Relaxed structures: P-4m2 AlInP2(100) [zincblende (110)] on F-43m CdS(110)

1 cell of AlInP2(100) on 1 of CdS(110), with [010] along [1-10]; the film is strained by +3.6% and +3.1% in the plane and −1.9% along its normal. The learned potential PET-MAD placed the film on the substrate, for up to three pairs of terminations. DFT then relaxed up to 6 Å on each side of the interface, with the rest of the substrate held and the rest of the film rigid, and the same atoms of each slab alone.

The interface (5 Al, 11 Cd, 5 In, 10 P and 11 S atoms), relaxed in r2SCAN+rVV10:
42
Lattice="4.1451 0 0 0 5.862 0 0 0 53.76" pbc="T T F"
S 2.08 1.59 6.634
Cd 0.007 0.443 7.283
Cd 2.078 2.965 8.731
S 0.005 4.418 8.9
S 2.076 1.511 10.872
Cd 0.003 0.048 10.966
Cd 2.072 2.931 12.976
S 0 4.396 12.976
Cd 0 0 15.049
S 2.072 1.466 15.049
Cd 2.072 2.931 17.121
S 0 4.396 17.121
Cd 0 0 19.194
S 2.072 1.466 19.194
Cd 2.072 2.931 21.266
S 0 4.396 21.266
Cd 4.132 0.028 23.307
S 2.059 1.482 23.349
S 4.121 4.408 25.35
Cd 2.048 2.954 25.423
S 2.034 1.441 27.508
Cd 4.106 5.731 27.532
Al 2.028 2.746 29.42
P 4.1 3.999 29.359
P 2.023 1.312 31.336
In 4.095 5.629 31.331
Al 2.019 2.696 33.302
P 4.092 3.999 33.3
P 2.018 1.324 35.267
In 4.089 5.632 35.267
Al 2.017 2.7 37.23
P 4.091 3.992 37.23
P 2.018 1.324 39.192
In 4.089 5.632 39.192
Al 2.017 2.7 41.154
P 4.091 3.992 41.155
P 2.023 1.353 43.125
In 4.095 5.648 43.086
Al 2.028 2.728 45.128
P 4.1 4.016 45.111
In 4.096 0.199 46.589
P 2.026 1.488 47.148

The strained slab of P-4m2 AlInP2(100) [zincblende (110)] alone (5 Al, 5 In and 10 P atoms), relaxed in r2SCAN+rVV10:
20
Lattice="4.1451 0 0 0 5.862 0 0 0 32" pbc="T T F"
P 4.088 4.079 7.027
Al 2.013 3.074 7.66
In 4.092 5.636 9.07
P 2.017 1.302 9.206
P 4.086 4.024 11.105
Al 2.013 2.719 11.155
P 2.008 1.325 13.093
In 4.079 5.634 13.093
Al 2.007 2.701 15.055
P 4.081 3.993 15.056
P 2.008 1.325 17.018
In 4.079 5.634 17.018
Al 2.007 2.701 18.98
P 4.081 3.993 18.98
In 4.084 5.649 20.911
P 2.013 1.355 20.951
P 4.09 4.017 22.937
Al 2.018 2.729 22.954
In 4.086 0.201 24.414
P 2.016 1.489 24.973

The interface (5 Al, 11 Cd, 5 In, 10 P and 11 S atoms), relaxed in r2SCAN+rVV10:
42
Lattice="4.1451 0 0 0 5.862 0 0 0 53.76" pbc="T T F"
S 2.08 1.59 6.525
Cd 0.007 0.443 7.174
Cd 2.078 2.965 8.623
S 0.005 4.418 8.791
S 2.076 1.511 10.763
Cd 0.003 0.048 10.857
Cd 2.072 2.931 12.867
S 0 4.396 12.867
Cd 0 0 14.94
S 2.072 1.466 14.94
Cd 2.072 2.931 17.012
S 0 4.396 17.012
Cd 0 0 19.085
S 2.072 1.466 19.085
Cd 2.072 2.931 21.157
S 0 4.396 21.157
Cd 4.144 0.005 23.222
S 2.072 1.46 23.217
Cd 2.071 2.944 25.27
S 4.144 4.396 25.282
S 2.068 1.412 27.308
Cd 4.14 5.746 27.447
In 2.065 2.755 29.459
P 4.138 4.224 29.467
P 2.062 1.029 31.338
Al 4.135 5.593 31.392
In 2.061 2.671 33.321
P 4.133 4.218 33.351
P 2.061 1.039 35.297
Al 4.132 5.608 35.297
In 2.059 2.679 37.259
P 4.133 4.233 37.26
P 2.061 1.039 39.222
Al 4.132 5.608 39.222
In 2.059 2.679 41.184
P 4.133 4.233 41.184
Al 4.138 5.625 43.122
P 2.066 1.07 43.174
P 4.142 4.21 45.073
In 2.071 2.682 45.208
Al 4.139 0.12 46.618
P 2.069 1.129 47.253

The strained slab of P-4m2 AlInP2(100) [zincblende (110)] alone (5 Al, 5 In and 10 P atoms), relaxed in r2SCAN+rVV10:
20
Lattice="4.1451 0 0 0 5.862 0 0 0 32" pbc="T T F"
P 4.13 4.377 7.02
In 2.058 3.082 7.571
Al 4.13 5.604 9.039
P 2.057 1.043 9.058
In 2.057 2.686 11.071
P 4.129 4.247 11.053
P 2.055 1.035 13.021
Al 4.126 5.604 13.02
In 2.053 2.675 14.983
P 4.127 4.229 14.983
P 2.055 1.035 16.945
Al 4.126 5.604 16.945
In 2.053 2.675 18.908
P 4.127 4.229 18.908
Al 4.131 5.622 20.845
P 2.06 1.067 20.897
P 4.136 4.206 22.797
In 2.065 2.678 22.932
Al 4.133 0.117 24.342
P 2.063 1.125 24.976
